Relaxed structures from a DFT study of MoO2(C2H5)Br adsorbed on Mo(110)

They can include metastable forms and reference structures, such as a clean host or a free molecule. Learned potentials proposed many of the starting structures, and made any amorphous part.

A slab (BrC2H5Mo65O2), relaxed in rev-vdW-DF2 with the first 32 atoms held:
75
Lattice="10.9074 0 0 -3.6358 10.2836 0 0 0 25" pbc="T T F"
Mo 0 0 6
Mo 2.727 0 6
Mo 5.454 0 6
Mo 8.181 0 6
Mo -0.909 2.571 6
Mo 1.818 2.571 6
Mo 4.545 2.571 6
Mo 7.272 2.571 6
Mo -1.818 5.142 6
Mo 0.909 5.142 6
Mo 3.636 5.142 6
Mo 6.363 5.142 6
Mo -2.727 7.713 6
Mo 0 7.713 6
Mo 2.727 7.713 6
Mo 5.454 7.713 6
Mo 0.909 1.285 8.226
Mo 3.636 1.285 8.226
Mo 6.363 1.285 8.226
Mo 9.089 1.285 8.226
Mo 0 3.856 8.226
Mo 2.727 3.856 8.226
Mo 5.454 3.856 8.226
Mo 8.181 3.856 8.226
Mo -0.909 6.427 8.226
Mo 1.818 6.427 8.226
Mo 4.545 6.427 8.226
Mo 7.272 6.427 8.226
Mo -1.818 8.998 8.226
Mo 0.909 8.998 8.226
Mo 3.636 8.998 8.226
Mo 6.363 8.998 8.226
Mo 8.182 0.027 10.443
Mo 1.792 2.542 10.42
Mo 9.973 2.58 10.445
Mo 5.464 7.746 10.441
Mo 0.001 0.001 10.468
Mo 4.543 2.558 10.469
Mo 7.252 2.588 10.482
Mo -1.815 5.137 10.467
Mo 0.898 5.13 10.466
Mo 3.644 5.142 10.495
Mo 6.35 5.155 10.475
Mo -2.72 7.711 10.455
Mo 0.018 7.706 10.477
Mo 2.741 7.716 10.466
Mo -0.888 10.262 10.45
Mo 1.826 10.279 10.467
Mo 0.887 1.274 12.535
Mo 2.658 3.765 12.536
Mo 6.446 1.228 12.587
Mo 9.102 1.317 12.62
Mo 8.221 3.861 12.593
Mo 7.291 6.448 12.602
Mo -0.978 6.504 12.587
Mo -1.803 9.017 12.631
Mo 0.868 9.027 12.605
Mo 3.609 9.001 12.648
Mo 6.379 9.006 12.567
Mo 3.684 1.273 12.677
Mo -0.004 3.909 12.696
Mo 1.828 6.398 12.733
Mo 4.629 6.494 12.652
Mo 5.443 3.898 12.818
O 3.917 2.891 13.99
O 1.454 4.712 13.988
Mo 3.656 4.941 14.48
H 6.362 3.89 14.883
Br 3.224 7.509 14.984
C 5.631 4.638 15.314
H 6.21 5.542 15.542
H 4.938 2.946 16.546
C 4.912 4.043 16.522
H 3.799 4.298 16.556
H 5.284 4.454 17.471

A slab (BrC2H5Mo65O2), relaxed in rev-vdW-DF2 with the first 32 atoms held:
75
Lattice="10.9074 0 0 -3.6358 10.2836 0 0 0 25" pbc="T T F"
Mo 0 0 6
Mo 2.727 0 6
Mo 5.454 0 6
Mo 8.181 0 6
Mo -0.909 2.571 6
Mo 1.818 2.571 6
Mo 4.545 2.571 6
Mo 7.272 2.571 6
Mo -1.818 5.142 6
Mo 0.909 5.142 6
Mo 3.636 5.142 6
Mo 6.363 5.142 6
Mo -2.727 7.713 6
Mo 0 7.713 6
Mo 2.727 7.713 6
Mo 5.454 7.713 6
Mo 0.909 1.285 8.226
Mo 3.636 1.285 8.226
Mo 6.363 1.285 8.226
Mo 9.089 1.285 8.226
Mo 0 3.856 8.226
Mo 2.727 3.856 8.226
Mo 5.454 3.856 8.226
Mo 8.181 3.856 8.226
Mo -0.909 6.427 8.226
Mo 1.818 6.427 8.226
Mo 4.545 6.427 8.226
Mo 7.272 6.427 8.226
Mo -1.818 8.998 8.226
Mo 0.909 8.998 8.226
Mo 3.636 8.998 8.226
Mo 6.363 8.998 8.226
Mo 7.247 2.536 10.415
Mo 4.528 2.559 10.449
Mo 6.348 5.136 10.439
Mo 0.012 7.746 10.437
Mo 4.558 10.261 10.443
Mo 0.001 0.004 10.483
Mo 2.716 0.024 10.453
Mo 1.791 2.591 10.487
Mo 9.98 2.568 10.491
Mo -1.809 5.15 10.476
Mo 0.911 5.142 10.451
Mo 3.652 5.137 10.466
Mo -2.699 7.73 10.476
Mo 2.748 7.701 10.469
Mo 5.471 7.697 10.481
Mo 1.815 10.281 10.466
Mo 8.058 3.78 12.55
Mo 0.991 1.183 12.612
Mo 3.619 1.263 12.626
Mo 6.35 1.275 12.556
Mo 2.686 3.846 12.578
Mo 5.453 3.857 12.627
Mo 1.85 6.432 12.582
Mo -0.781 6.471 12.625
Mo 0.917 9.011 12.562
Mo 3.664 9.012 12.627
Mo 6.287 9.126 12.605
Mo 9.12 1.307 12.726
Mo 4.57 6.486 12.659
Mo 7.329 6.453 12.665
Mo -1.855 8.98 12.733
Mo -0.044 3.903 12.812
O 9.315 2.952 14.01
O -2.123 7.287 14.02
Mo 8.914 5.119 14.446
H 0.794 4.146 14.848
Br 5.949 5.439 14.854
C 0.033 4.893 15.219
H 0.573 5.837 15.376
C -0.662 4.363 16.463
H 9.119 4.566 16.486
H -0.589 3.273 16.566
H -0.313 4.863 17.377

A slab (BrC2H5Mo65O2), relaxed in rev-vdW-DF2 with the first 32 atoms held:
75
Lattice="10.9074 0 0 -3.6358 10.2836 0 0 0 25" pbc="T T F"
Mo 0 0 6
Mo 2.727 0 6
Mo 5.454 0 6
Mo 8.181 0 6
Mo -0.909 2.571 6
Mo 1.818 2.571 6
Mo 4.545 2.571 6
Mo 7.272 2.571 6
Mo -1.818 5.142 6
Mo 0.909 5.142 6
Mo 3.636 5.142 6
Mo 6.363 5.142 6
Mo -2.727 7.713 6
Mo 0 7.713 6
Mo 2.727 7.713 6
Mo 5.454 7.713 6
Mo 0.909 1.285 8.226
Mo 3.636 1.285 8.226
Mo 6.363 1.285 8.226
Mo 9.089 1.285 8.226
Mo 0 3.856 8.226
Mo 2.727 3.856 8.226
Mo 5.454 3.856 8.226
Mo 8.181 3.856 8.226
Mo -0.909 6.427 8.226
Mo 1.818 6.427 8.226
Mo 4.545 6.427 8.226
Mo 7.272 6.427 8.226
Mo -1.818 8.998 8.226
Mo 0.909 8.998 8.226
Mo 3.636 8.998 8.226
Mo 6.363 8.998 8.226
Mo 3.665 5.166 10.448
Mo 8.175 7.696 10.447
Mo 7.245 10.246 10.422
Mo 4.525 10.279 10.449
Mo 5.445 0.003 10.468
Mo -0.896 2.554 10.487
Mo 1.838 2.577 10.47
Mo 4.549 2.602 10.474
Mo 7.275 2.574 10.474
Mo -1.806 5.136 10.459
Mo 0.912 5.141 10.479
Mo 6.387 5.137 10.455
Mo -0.011 7.724 10.458
Mo 2.707 7.723 10.477
Mo 5.452 7.705 10.47
Mo -0.93 10.283 10.451
Mo 0.801 1.166 12.639
Mo 6.488 1.246 12.594
Mo 8.177 3.866 12.607
Mo -0.924 6.446 12.584
Mo 4.558 6.412 12.565
Mo 7.274 6.383 12.61
Mo 1.802 6.491 12.607
Mo -1.795 8.975 12.619
Mo 3.631 9.012 12.615
Mo 6.355 8.965 12.558
Mo 3.675 1.284 12.66
Mo 9.096 1.34 12.679
Mo 5.439 3.819 12.711
Mo 0.017 3.946 12.706
Mo 2.737 3.938 12.654
Mo 0.958 9.019 12.656
O 3.972 2.939 14.024
O 1.338 4.112 14.268
Mo 1.986 2.226 14.457
C -0.259 1.218 14.719
H 9.624 1.736 14.677
Br -0.411 9.99 14.901
H 6.234 9.467 14.998
H 0.153 2.02 15.428
C 6.854 10.213 15.539
H -3.092 9.733 15.76
H 9.965 0.114 16.494

A slab (BrC2H5Mo65O2), relaxed in rev-vdW-DF2 with the first 32 atoms held:
75
Lattice="10.9074 0 0 -3.6358 10.2836 0 0 0 25" pbc="T T F"
Mo 0 0 6
Mo 2.727 0 6
Mo 5.454 0 6
Mo 8.181 0 6
Mo -0.909 2.571 6
Mo 1.818 2.571 6
Mo 4.545 2.571 6
Mo 7.272 2.571 6
Mo -1.818 5.142 6
Mo 0.909 5.142 6
Mo 3.636 5.142 6
Mo 6.363 5.142 6
Mo -2.727 7.713 6
Mo 0 7.713 6
Mo 2.727 7.713 6
Mo 5.454 7.713 6
Mo 0.909 1.285 8.226
Mo 3.636 1.285 8.226
Mo 6.363 1.285 8.226
Mo 9.089 1.285 8.226
Mo 0 3.856 8.226
Mo 2.727 3.856 8.226
Mo 5.454 3.856 8.226
Mo 8.181 3.856 8.226
Mo -0.909 6.427 8.226
Mo 1.818 6.427 8.226
Mo 4.545 6.427 8.226
Mo 7.272 6.427 8.226
Mo -1.818 8.998 8.226
Mo 0.909 8.998 8.226
Mo 3.636 8.998 8.226
Mo 6.363 8.998 8.226
Mo 8.156 0.009 10.445
Mo 3.645 5.175 10.441
Mo 2.728 7.737 10.442
Mo 7.249 10.257 10.424
Mo 5.436 0.017 10.483
Mo 1.826 2.57 10.487
Mo 4.533 2.584 10.477
Mo 7.274 2.567 10.468
Mo 9.987 2.56 10.467
Mo -1.802 5.137 10.476
Mo 0.92 5.144 10.469
Mo 6.368 5.139 10.457
Mo -2.708 7.689 10.452
Mo 0.008 7.709 10.468
Mo 5.455 7.714 10.47
Mo -0.91 10.269 10.467
Mo 0.855 1.203 12.538
Mo 6.344 8.993 12.535
Mo 6.417 1.285 12.591
Mo 5.464 3.873 12.616
Mo 8.117 3.934 12.585
Mo 4.549 6.433 12.562
Mo 7.286 6.449 12.63
Mo -0.95 6.462 12.608
Mo 0.998 8.941 12.585
Mo 3.653 9.027 12.622
Mo 9.097 1.341 12.698
Mo -0.029 3.855 12.728
Mo 2.786 3.891 12.652
Mo 1.79 6.419 12.65
Mo -1.771 8.994 12.681
Mo 3.648 1.319 12.83
O 2.099 0.325 13.997
O -0.335 2.164 13.985
Mo 1.859 2.379 14.483
H 4.566 1.324 14.689
Br 1.39 4.935 14.998
H 5.036 3.853 15.098
C 3.844 2.02 15.274
C 4.705 3.125 15.871
H 3.51 1.301 16.062
H 5.615 2.743 16.364
H 4.137 3.715 16.608

A slab (BrC2H5Mo65O2), relaxed in rev-vdW-DF2 with the first 32 atoms held:
75
Lattice="10.9074 0 0 -3.6358 10.2836 0 0 0 25" pbc="T T F"
Mo 0 0 6
Mo 2.727 0 6
Mo 5.454 0 6
Mo 8.181 0 6
Mo -0.909 2.571 6
Mo 1.818 2.571 6
Mo 4.545 2.571 6
Mo 7.272 2.571 6
Mo -1.818 5.142 6
Mo 0.909 5.142 6
Mo 3.636 5.142 6
Mo 6.363 5.142 6
Mo -2.727 7.713 6
Mo 0 7.713 6
Mo 2.727 7.713 6
Mo 5.454 7.713 6
Mo 0.909 1.285 8.226
Mo 3.636 1.285 8.226
Mo 6.363 1.285 8.226
Mo 9.089 1.285 8.226
Mo 0 3.856 8.226
Mo 2.727 3.856 8.226
Mo 5.454 3.856 8.226
Mo 8.181 3.856 8.226
Mo -0.909 6.427 8.226
Mo 1.818 6.427 8.226
Mo 4.545 6.427 8.226
Mo 7.272 6.427 8.226
Mo -1.818 8.998 8.226
Mo 0.909 8.998 8.226
Mo 3.636 8.998 8.226
Mo 6.363 8.998 8.226
Mo 9.979 2.564 10.45
Mo 2.744 7.752 10.419
Mo 5.462 0.015 10.452
Mo 8.187 0.011 10.466
Mo 1.827 2.573 10.476
Mo 4.535 2.578 10.469
Mo 7.249 2.575 10.451
Mo 0.895 5.132 10.468
Mo 3.636 5.146 10.466
Mo 6.363 5.134 10.471
Mo 9.083 5.113 10.475
Mo -2.72 7.717 10.472
Mo 0.009 7.723 10.456
Mo 5.462 7.716 10.458
Mo -3.619 10.278 10.472
Mo -0.893 10.274 10.466
Mo 0.934 1.24 12.6
Mo 3.648 1.278 12.587
Mo 6.372 1.31 12.608
Mo 9.071 1.289 12.56
Mo 0.032 3.799 12.631
Mo 5.47 3.86 12.604
Mo 4.549 6.416 12.638
Mo 1.873 6.452 12.574
Mo 7.162 6.478 12.587
Mo 0.915 8.98 12.65
Mo 3.615 8.994 12.568
Mo 6.355 9.002 12.624
Mo 2.734 3.796 12.75
Mo 8.208 3.904 12.699
Mo -0.99 6.452 12.684
Mo -1.878 8.996 12.654
O -1.26 4.772 13.971
O 1.399 3.653 14.298
Mo 0.769 5.522 14.528
Br -0.514 8.102 14.877
H 4.264 6.475 15.043
H 3.931 4.819 15.636
C 3.751 5.886 15.844
C 2.275 6.236 15.887
H 2.141 7.316 16.062
H 1.793 5.708 16.753
H 4.285 6.147 16.775
